Relaxed structures: NaNbO3/NaSbO3 on LaAlO3(001)

Each layer is strained to the substrate's lattice, and an alloy is one ordered cell. In a superlattice, the layers' middles were held while the interfaces relaxed.

Bulk NaSbO3, strained in its (001) plane, started from a⁻a⁻c⁺ tilts (NaSbO3), relaxed in r2SCAN:
{"group": "Pnma", "cell": {"a": 5.363, "b": 7.717, "c": 5.363}, "sites": [["Na", "4c", 0.039, 0.75, 0.4938], ["O", "4c", 0.0234, 0.25, 0.0852], ["O", "8d", 0.1991, 0.044, 0.6976], ["Sb", "4a", 0, 0, 0]]}

Bulk NaSbO3, strained in its (001) plane, started from a⁻a⁻c⁻ tilts (NaSbO3), relaxed in r2SCAN:
{"group": "C2/c", "cell": {"a": 9.448, "b": 5.363, "c": 5.363, "beta": 124.47}, "sites": [["Na", "4e", 0, 0.2438, 0.25], ["O", "4e", 0, 0.18, 0.75], ["O", "8f", 0.2162, 0.4455, 0.2709], ["Sb", "4c", 0.25, 0.25, 0]]}

A superlattice of the two layers (24 Na, 11 Nb, 72 O and 13 Sb atoms), relaxed in r2SCAN:
120
Lattice="5.363 0 0 0 5.363 0 0 0 46.7174" pbc="T T T"
Nb 5.362 0.009 0.021
Sb 2.684 2.69 0.024
O 3.741 1.077 0.316
O 4.299 3.752 0.318
O 0.352 0.096 1.976
Na 5.339 2.508 1.996
O 2.311 2.788 1.972
Na 2.702 5.193 1.992
O 3.734 1.072 3.682
O 4.316 3.753 3.688
Nb 2.66 2.629 3.93
Nb 0.03 5.312 3.935
O 1.015 1.679 4.189
O 1.67 4.361 4.189
Na 2.71 0.128 5.917
O 3 2.597 5.896
Na 5.336 2.809 5.916
O 5.042 5.281 5.904
O 1.03 1.649 7.625
O 1.652 4.331 7.625
Nb 0 0 7.868
Nb 2.682 2.682 7.868
O 3.711 1.032 8.111
O 4.333 3.714 8.111
O 0.323 0.088 9.835
Na 0.009 2.537 9.835
O 2.359 2.77 9.835
Na 2.672 5.219 9.835
O 3.711 1.032 11.559
O 4.333 3.714 11.559
Nb 0 0 11.802
Nb 2.682 2.682 11.802
O 1.03 1.649 12.045
O 1.652 4.331 12.045
Na 2.691 0.144 13.769
O 3.004 2.593 13.769
Na 5.354 2.826 13.769
O 5.04 5.275 13.769
O 1.018 1.668 15.496
O 1.657 4.346 15.493
Nb 2.678 2.646 15.739
Nb 0.019 5.333 15.736
O 3.716 1.047 15.978
O 4.321 3.733 15.98
O 0.323 0.091 17.704
Na 0.021 2.544 17.68
O 2.357 2.772 17.704
Na 2.666 5.219 17.681
O 3.695 1.008 19.401
O 4.346 3.691 19.4
Nb 5.337 0.056 19.669
Nb 2.709 2.736 19.668
O 1.053 1.609 19.914
O 1.625 4.289 19.913
Na 2.647 0.191 21.589
O 3.066 2.581 21.625
Na 0.032 2.873 21.589
O 4.976 5.261 21.625
O 1.051 1.614 23.22
O 1.628 4.296 23.221
Sb 2.679 2.673 23.566
Sb 5.362 5.355 23.566
O 3.734 1.054 23.894
O 4.307 3.736 23.894
O 0.455 0.122 25.495
Na 5.329 2.468 25.491
O 2.224 2.803 25.495
Na 2.714 5.149 25.492
O 3.74 1.064 27.083
O 4.303 3.746 27.083
Sb 2.681 2.678 27.424
Sb 5.362 5.36 27.424
O 1.059 1.611 27.764
O 1.621 4.292 27.764
Na 2.648 0.208 29.353
O 3.138 2.555 29.354
Na 0.033 2.889 29.354
O 4.905 5.236 29.354
O 1.06 1.614 30.943
O 1.622 4.295 30.943
Sb 0 0 31.283
Sb 2.682 2.682 31.283
O 3.741 1.068 31.623
O 4.303 3.749 31.623
O 0.457 0.125 33.213
Na 5.33 2.472 33.213
O 2.224 2.807 33.213
Na 2.715 5.154 33.213
O 3.741 1.068 34.802
O 4.303 3.749 34.802
Sb 0 0 35.142
Sb 2.682 2.682 35.142
O 1.06 1.614 35.482
O 1.622 4.295 35.482
Na 2.648 0.209 37.071
O 3.139 2.556 37.071
Na 0.033 2.891 37.071
O 4.906 5.238 37.071
O 1.06 1.614 38.661
O 1.622 4.295 38.66
Sb 0 0 38.999
Sb 2.682 2.681 39.002
O 3.741 1.067 39.341
O 4.304 3.749 39.341
O 0.457 0.124 40.929
Na 5.33 2.473 40.933
O 2.226 2.808 40.931
Na 2.715 5.153 40.932
O 3.737 1.063 42.526
O 4.305 3.743 42.529
Sb 2.681 2.679 42.864
Sb 0.001 5.361 42.855
O 1.056 1.618 43.197
O 1.626 4.297 43.205
Na 2.667 0.188 44.815
O 3.123 2.565 44.799
Na 0.033 2.874 44.813
O 4.975 5.272 44.79
O 1.073 1.618 46.461
O 1.62 4.297 46.461
